Relaxed structures: I4/mmm WSi2(001) on F-43m CdTe(100)

4 cells of WSi2(001) on 2 of CdTe(100), with [010] along [001]; the film is strained by +1.9% and +1.9% in the plane and −0.5% along its normal. The learned potential PET-MAD placed the film on the substrate, for up to three pairs of terminations. DFT then relaxed up to 6 Å on each side of the interface, with the rest of the substrate held and the rest of the film rigid, and the same atoms of each slab alone.

The interface (14 Cd, 24 Si, 14 Te and 12 W atoms), relaxed in r2SCAN+rVV10:
64
Lattice="4.6152 4.6152 0 -4.6152 4.6152 0 0 0 46.08" pbc="T T F"
Cd 2.305 2.304 6.835
Te -0.323 2.311 6.871
Te 0.319 6.923 6.867
Cd 0 0.001 8.547
Cd 0 4.618 8.551
Te -2.309 4.63 10.197
Te 2.308 4.602 10.197
Cd -2.308 2.308 11.822
Cd 2.308 2.308 11.822
Te 0 2.308 13.454
Te 0 6.923 13.454
Cd 0 0 15.086
Cd 0 4.615 15.086
Te -2.308 4.615 16.718
Te 2.308 4.615 16.718
Cd -2.308 2.308 18.349
Cd 2.308 2.308 18.349
Te 0 2.308 19.981
Te 0 6.923 19.981
Cd 0 0 21.613
Cd 0 4.615 21.613
Te -2.292 4.608 23.237
Te 2.296 4.609 23.242
Cd -2.294 2.306 24.878
Cd -2.298 6.912 24.875
Te 0.011 1.91 26.456
Te 0.01 7.273 26.458
Cd 0.1 4.591 27.303
Si -2.217 4.59 28.988
Si 2.311 4.59 28.986
Si 0.024 2.261 29.168
Si 0.024 6.921 29.168
W -2.279 2.288 30.366
W -4.585 4.591 30.418
W 0.036 4.591 30.365
W -2.28 6.893 30.366
Si -2.275 4.59 31.598
Si 2.341 4.59 31.591
Si 0.028 2.288 31.663
Si 0.028 6.893 31.663
Si -2.277 2.282 32.918
Si -4.584 4.59 32.924
Si 0.033 4.59 32.924
Si -2.277 6.898 32.918
W 0.031 2.283 34.232
W -2.276 4.59 34.232
W 2.339 4.59 34.232
W 0.031 6.898 34.232
Si -2.276 2.281 35.505
Si -4.583 4.589 35.505
Si 0.032 4.589 35.505
Si -2.276 6.896 35.505
Si 0.033 2.28 36.798
Si -2.275 4.588 36.798
Si 2.34 4.588 36.798
Si 0.033 6.895 36.798
W -2.277 2.281 38.057
W -4.585 4.589 38.057
W 0.031 4.589 38.057
W -2.277 6.897 38.057
Si 0.033 2.28 39.285
Si -2.274 4.588 39.285
Si 2.341 4.588 39.285
Si 0.033 6.895 39.285

The strained slab of I4/mmm WSi2(001) alone (24 Si and 12 W atoms), relaxed in r2SCAN+rVV10:
36
Lattice="4.6152 4.6152 0 -4.6152 4.6152 0 0 0 24" pbc="T T F"
Si 0.023 2.282 6.951
Si -2.285 4.59 6.951
Si 2.33 4.59 6.951
Si 0.023 6.897 6.951
W 0.023 4.59 8.15
W -2.285 6.897 8.15
W 2.33 6.897 8.15
W 0.022 9.205 8.15
Si 0.023 2.282 9.422
Si -2.285 4.59 9.422
Si 2.33 4.589 9.422
Si 0.023 6.897 9.422
Si 0.024 4.589 10.698
Si -2.284 6.896 10.698
Si 2.331 6.896 10.698
Si 0.024 9.204 10.698
W 0.024 2.281 12.002
W -2.284 4.589 12.002
W 2.331 4.589 12.002
W 0.024 6.896 12.002
Si 0.024 4.587 13.274
Si -2.283 6.895 13.274
Si 2.332 6.895 13.274
Si 0.024 9.203 13.274
Si 0.025 2.279 14.568
Si -2.282 4.586 14.568
Si 2.333 4.586 14.568
Si 0.025 6.894 14.568
W 0.023 4.588 15.826
W -2.285 6.895 15.826
W 2.331 6.895 15.826
W 0.023 9.203 15.826
Si 0.026 2.279 17.055
Si -2.282 4.586 17.055
Si 2.333 4.586 17.055
Si 0.026 6.894 17.055

The interface (14 Cd, 24 Si, 14 Te and 12 W atoms), relaxed in r2SCAN+rVV10:
64
Lattice="4.6152 4.6152 0 -4.6152 4.6152 0 0 0 48" pbc="T T F"
Te -0.024 2.299 6.982
Cd 0.013 4.02 9.043
Cd 0.002 0.595 9.052
Te -2.304 4.622 10.566
Te 2.309 4.622 10.578
Cd -2.283 6.926 12.222
Cd 2.286 6.935 12.223
Te 0 2.308 13.844
Te 0 6.923 13.844
Cd 0 0 15.476
Cd 0 4.615 15.476
Te -2.308 4.615 17.107
Te 2.308 4.615 17.107
Cd -2.308 2.308 18.739
Cd 2.308 2.308 18.739
Te 0 2.308 20.371
Te 0 6.923 20.371
Cd 0 0 22.003
Cd 0 4.615 22.003
Te -2.308 4.615 23.634
Te 2.308 4.615 23.634
Cd -2.351 2.353 25.228
Cd -2.328 6.896 25.283
Te -0.075 2.255 26.878
Te 0.019 6.826 26.911
Cd 3.816 4.463 28.448
Cd 0.829 4.421 28.512
Te -2.357 5.191 29.275
Si 2.212 3.245 30.829
Si -0.128 0.769 30.902
Si -2.411 3.162 30.944
Si -0.095 5.383 30.915
W -0.115 3.115 32.133
W -2.417 5.443 32.148
W -0.097 7.729 32.13
W 2.196 5.463 32.23
Si -0.122 0.817 33.432
Si 2.199 3.14 33.41
Si -2.413 3.162 33.446
Si -0.098 5.432 33.437
Si -0.104 3.13 34.721
Si 2.199 5.44 34.73
Si -2.417 5.453 34.732
Si -0.112 7.746 34.721
W -0.108 0.826 36.029
W -2.416 3.133 36.029
W 2.199 3.133 36.029
W -0.108 5.441 36.029
Si -0.107 3.132 37.302
Si -2.415 5.439 37.302
Si 2.2 5.439 37.302
Si -0.108 7.747 37.302
Si -0.107 0.823 38.595
Si -2.414 3.131 38.595
Si 2.201 3.131 38.595
Si -0.107 5.438 38.595
W -0.109 3.132 39.854
W -2.417 5.44 39.854
W 2.199 5.44 39.854
W -0.109 7.747 39.854
Si -0.106 0.823 41.082
Si -2.414 3.131 41.082
Si 2.201 3.131 41.082
Si -0.106 5.438 41.082
